Relaxed structures: I4/mcm Hf2Si(101) on P63mc AlN(11-20)

4 cells of Hf2Si(101) on 4 of AlN(11-20), with [1-1-1] along [1-100]; the film is strained by +1.6% and −3.4% in the plane and +0.8% along its normal. The learned potential PET-MAD placed the film on the substrate, for up to three pairs of terminations. DFT then relaxed up to 6 Å on each side of the interface, with the rest of the substrate held and the rest of the film rigid, and the same atoms of each slab alone.

The interface (96 Al, 48 Hf, 96 N and 24 Si atoms), relaxed in r2SCAN+rVV10:
264
Lattice="0 5.3721 0 -19.8872 0 0 0 0 43.2" pbc="T T F"
N -16.78 0.896 6.789
N -11.808 0.896 6.789
N -6.837 0.896 6.789
N -1.865 0.896 6.789
N -19.265 4.478 6.79
N -14.293 4.478 6.79
N -9.321 4.478 6.79
N -4.349 4.478 6.79
Al -15.018 0.734 6.96
Al -10.046 0.734 6.96
Al -5.074 0.734 6.96
Al -0.103 0.734 6.96
Al -17.502 4.64 6.957
Al -12.53 4.64 6.957
Al -7.559 4.64 6.957
Al -2.587 4.64 6.957
N -19.296 1.79 8.309
Al -17.4 1.804 8.272
N -14.324 1.79 8.309
Al -12.428 1.804 8.272
N -9.352 1.79 8.309
Al -7.456 1.804 8.272
N -4.381 1.79 8.309
Al -2.484 1.804 8.272
N -16.81 3.582 8.308
Al -14.915 3.568 8.271
N -11.838 3.582 8.308
Al -9.943 3.568 8.271
N -6.867 3.582 8.308
Al -4.971 3.568 8.271
N -1.895 3.582 8.308
Al 0.001 3.568 8.271
N -16.824 0.905 9.865
Al -14.924 0.891 9.884
N -11.853 0.905 9.865
Al -9.953 0.891 9.884
N -6.881 0.905 9.865
Al -4.981 0.891 9.884
N -1.909 0.905 9.865
Al -0.009 0.891 9.884
N -19.31 4.468 9.864
Al -17.409 4.482 9.883
N -14.338 4.468 9.864
Al -12.438 4.482 9.883
N -9.366 4.468 9.864
Al -7.466 4.482 9.883
N -4.394 4.468 9.864
Al -2.494 4.482 9.883
N -19.305 1.79 11.417
Al -17.41 1.794 11.419
N -14.333 1.79 11.417
Al -12.438 1.794 11.419
N -9.361 1.79 11.417
Al -7.466 1.794 11.419
N -4.389 1.79 11.417
Al -2.494 1.794 11.419
N -16.82 3.582 11.417
Al -14.924 3.579 11.419
N -11.848 3.582 11.417
Al -9.952 3.579 11.419
N -6.876 3.582 11.417
Al -4.98 3.579 11.419
N -1.904 3.582 11.417
Al -0.009 3.579 11.419
N -16.821 0.895 12.966
Al -14.924 0.895 12.966
N -11.849 0.895 12.966
Al -9.952 0.895 12.966
N -6.878 0.895 12.966
Al -4.98 0.895 12.966
N -1.906 0.895 12.966
Al -0.008 0.895 12.966
N -19.307 4.477 12.966
Al -17.41 4.477 12.966
N -14.335 4.477 12.966
Al -12.438 4.477 12.966
N -9.364 4.477 12.966
Al -7.466 4.477 12.966
N -4.392 4.477 12.966
Al -2.494 4.477 12.966
N -19.307 1.791 14.517
Al -17.41 1.791 14.517
N -14.335 1.791 14.517
Al -12.438 1.791 14.517
N -9.364 1.791 14.517
Al -7.466 1.791 14.517
N -4.392 1.791 14.517
Al -2.494 1.791 14.517
N -16.821 3.581 14.517
Al -14.924 3.581 14.517
N -11.849 3.581 14.517
Al -9.952 3.581 14.517
N -6.878 3.581 14.517
Al -4.98 3.581 14.517
N -1.906 3.581 14.517
Al -0.008 3.581 14.517
N -16.821 0.895 16.067
Al -14.924 0.895 16.067
N -11.849 0.895 16.067
Al -9.952 0.895 16.067
N -6.878 0.895 16.067
Al -4.98 0.895 16.067
N -1.906 0.895 16.067
Al -0.008 0.895 16.067
N -19.307 4.477 16.067
Al -17.41 4.477 16.067
N -14.335 4.477 16.067
Al -12.438 4.477 16.067
N -9.364 4.477 16.067
Al -7.466 4.477 16.067
N -4.392 4.477 16.067
Al -2.494 4.477 16.067
N -19.307 1.791 17.618
Al -17.41 1.791 17.618
N -14.335 1.791 17.618
Al -12.438 1.791 17.618
N -9.364 1.791 17.618
Al -7.466 1.791 17.618
N -4.392 1.791 17.618
Al -2.494 1.791 17.618
N -16.821 3.581 17.618
Al -14.924 3.581 17.618
N -11.849 3.581 17.618
Al -9.952 3.581 17.618
N -6.878 3.581 17.618
Al -4.98 3.581 17.618
N -1.906 3.581 17.618
Al -0.008 3.581 17.618
N -6.886 0.839 19.145
Al -17.406 4.526 19.144
N -16.813 0.941 19.181
Al -14.916 0.915 19.185
N -11.851 0.89 19.177
Al -9.949 0.861 19.183
Al -4.987 0.872 19.163
N -1.899 0.907 19.155
Al -0.006 0.933 19.172
N -9.374 4.43 19.203
Al -7.472 4.422 19.177
N -19.303 4.521 19.152
N -14.334 4.49 19.18
Al -12.438 4.47 19.17
N -4.391 4.456 19.185
Al -2.496 4.49 19.165
Al -7.462 1.67 20.712
N -4.383 1.747 20.713
N -14.346 1.82 20.749
Al -12.448 1.777 20.729
Al -2.494 1.823 20.677
N -19.284 1.893 20.687
Al -17.401 1.911 20.691
N -6.876 3.454 20.68
Al -4.978 3.534 20.741
N -11.866 3.563 20.722
N -1.903 3.617 20.73
N -16.809 3.69 20.707
Al -0.008 3.667 20.712
N -9.369 1.694 20.784
Al -9.965 3.5 20.757
Al -14.919 3.628 20.757
N -6.826 0.635 22.189
N -1.815 0.929 22.171
N -19.272 4.638 22.222
Al -17.397 4.671 22.198
Al -9.974 0.752 22.339
Al -4.924 0.827 22.286
N -11.863 0.852 22.286
Al -19.835 1.043 22.262
Al -14.962 0.974 22.329
N -16.852 1.091 22.294
Al -7.475 4.239 22.262
N -9.368 4.328 22.345
N -4.376 4.415 22.319
N -14.367 4.539 22.333
Al -12.475 4.455 22.273
Al -2.498 4.55 22.267
Al -2.249 1.92 23.632
Al -7.497 1.405 23.677
N -4.153 1.766 23.706
N -6.873 3.158 23.657
N -11.838 3.5 23.736
Al -12.512 1.764 23.779
N -19.365 2.019 23.825
Al -17.48 2.111 23.776
N -1.807 3.725 23.794
Al -19.833 3.861 23.812
N -16.855 3.882 23.76
N -9.342 1.545 23.948
N -14.392 1.879 23.865
Al -9.936 3.383 23.949
Al -4.99 3.459 23.888
Al -14.97 3.72 23.983
Si -2.294 4.062 25.561
Hf -17.431 4.879 25.564
Hf -3.707 1.296 25.711
Hf -7.379 3.184 25.703
Hf -12.354 4.096 25.659
Hf -9.444 0.354 25.866
Hf -14.49 1.243 25.936
Si -6.661 0.372 25.966
Hf -19.594 2.29 26.126
Si -11.831 1.361 26.164
Si -16.899 2.25 26.185
Hf -4.732 4.049 26.757
Hf -15.217 3.989 27.529
Hf -0.359 5.153 27.46
Hf -10.217 2.993 27.605
Si -8.036 1.468 27.954
Hf -5.366 1.56 27.951
Si -12.946 2.611 27.969
Si -17.935 3.715 27.972
Si -3.003 0.074 28.12
Hf -2.299 2.683 28.246
Hf -17.209 1.034 28.434
Hf -7.282 4.165 28.447
Hf -12.242 5.32 28.425
Hf -14.654 1.213 29.709
Hf -19.666 2.469 29.66
Hf -9.707 5.349 29.727
Hf -4.706 3.989 29.806
Si -8.984 2.645 30.042
Si -13.946 3.899 30.028
Si -18.937 5.15 30.021
Si -3.933 1.284 30.137
Hf -11.644 2.492 30.419
Hf -16.607 3.775 30.409
Hf -6.705 1.182 30.495
Hf -1.678 5.15 30.46
Hf -17.195 1.285 31.711
Hf -2.28 2.628 31.711
Hf -7.252 3.971 31.711
Hf -12.224 5.314 31.711
Si -19.882 1.178 32.126
Si -4.966 2.521 32.126
Si -9.938 3.864 32.126
Si -14.91 5.207 32.126
Hf -9.203 1.175 32.47
Hf -14.175 2.518 32.47
Hf -19.147 3.861 32.47
Hf -4.231 5.204 32.47
Hf -6.665 1.143 33.815
Hf -11.636 2.486 33.815
Hf -16.608 3.829 33.815
Hf -1.693 5.172 33.815
Si -15.872 1.126 34.119
Si -0.957 2.469 34.119
Si -5.929 3.812 34.119
Si -10.9 5.155 34.119
Hf -18.546 1.022 34.576
Hf -3.63 2.365 34.576
Hf -8.602 3.708 34.576
Hf -13.574 5.051 34.576
Hf -9.162 1.107 35.731
Hf -14.133 2.45 35.731
Hf -19.105 3.793 35.731
Hf -4.19 5.136 35.731
Si -11.841 1.112 36.32
Si -16.813 2.455 36.32
Si -1.898 3.798 36.32
Si -6.869 5.141 36.32
Hf -1.242 1.082 36.43
Hf -6.214 2.425 36.43
Hf -11.185 3.768 36.43
Hf -16.157 5.111 36.43

The strained slab of I4/mcm Hf2Si(101) alone (48 Hf and 24 Si atoms), relaxed in r2SCAN+rVV10:
72
Lattice="0 5.3721 0 -19.8872 0 0 0 0 24" pbc="T T F"
Hf -17.696 0.018 6.672
Hf -2.78 1.361 6.672
Hf -7.752 2.704 6.672
Hf -12.724 4.047 6.672
Si -7.006 0.017 6.809
Si -11.977 1.361 6.809
Si -16.949 2.704 6.809
Si -2.034 4.046 6.809
Hf -14.665 1.324 7.357
Hf -19.637 2.667 7.357
Hf -4.722 4.01 7.357
Hf -9.693 5.353 7.357
Hf -0.314 0.074 8.514
Hf -5.286 1.417 8.514
Hf -10.258 2.76 8.514
Hf -15.229 4.103 8.514
Si -7.968 1.293 8.961
Si -12.94 2.636 8.961
Si -17.912 3.979 8.961
Si -2.996 5.322 8.961
Hf -17.179 1.283 9.286
Hf -2.263 2.626 9.286
Hf -7.235 3.969 9.286
Hf -12.207 5.312 9.286
Hf -14.64 1.262 10.627
Hf -19.612 2.605 10.627
Hf -4.696 3.948 10.627
Hf -9.668 5.291 10.627
Si -3.967 1.249 10.964
Si -8.938 2.592 10.964
Si -13.91 3.935 10.964
Si -18.882 5.278 10.964
Hf -6.649 1.168 11.372
Hf -11.621 2.511 11.372
Hf -16.593 3.854 11.372
Hf -1.678 5.197 11.372
Hf -17.166 1.307 12.616
Hf -2.251 2.65 12.616
Hf -7.223 3.994 12.616
Hf -12.195 5.336 12.616
Si -19.853 1.201 13.032
Si -4.937 2.544 13.032
Si -9.909 3.887 13.032
Si -14.881 5.23 13.032
Hf -9.174 1.198 13.376
Hf -14.146 2.541 13.376
Hf -19.118 3.884 13.376
Hf -4.202 5.227 13.376
Hf -6.636 1.166 14.721
Hf -11.608 2.509 14.721
Hf -16.579 3.852 14.721
Hf -1.664 5.195 14.721
Si -15.843 1.149 15.024
Si -0.928 2.492 15.024
Si -5.9 3.835 15.024
Si -10.871 5.178 15.024
Hf -18.517 1.045 15.481
Hf -3.602 2.388 15.481
Hf -8.573 3.731 15.481
Hf -13.545 5.074 15.481
Hf -9.133 1.13 16.636
Hf -14.104 2.473 16.636
Hf -19.076 3.816 16.636
Hf -4.161 5.159 16.636
Si -11.812 1.135 17.226
Si -16.784 2.478 17.226
Si -1.869 3.821 17.226
Si -6.84 5.164 17.226
Hf -1.213 1.105 17.336
Hf -6.185 2.448 17.336
Hf -11.156 3.791 17.336
Hf -16.128 5.134 17.336
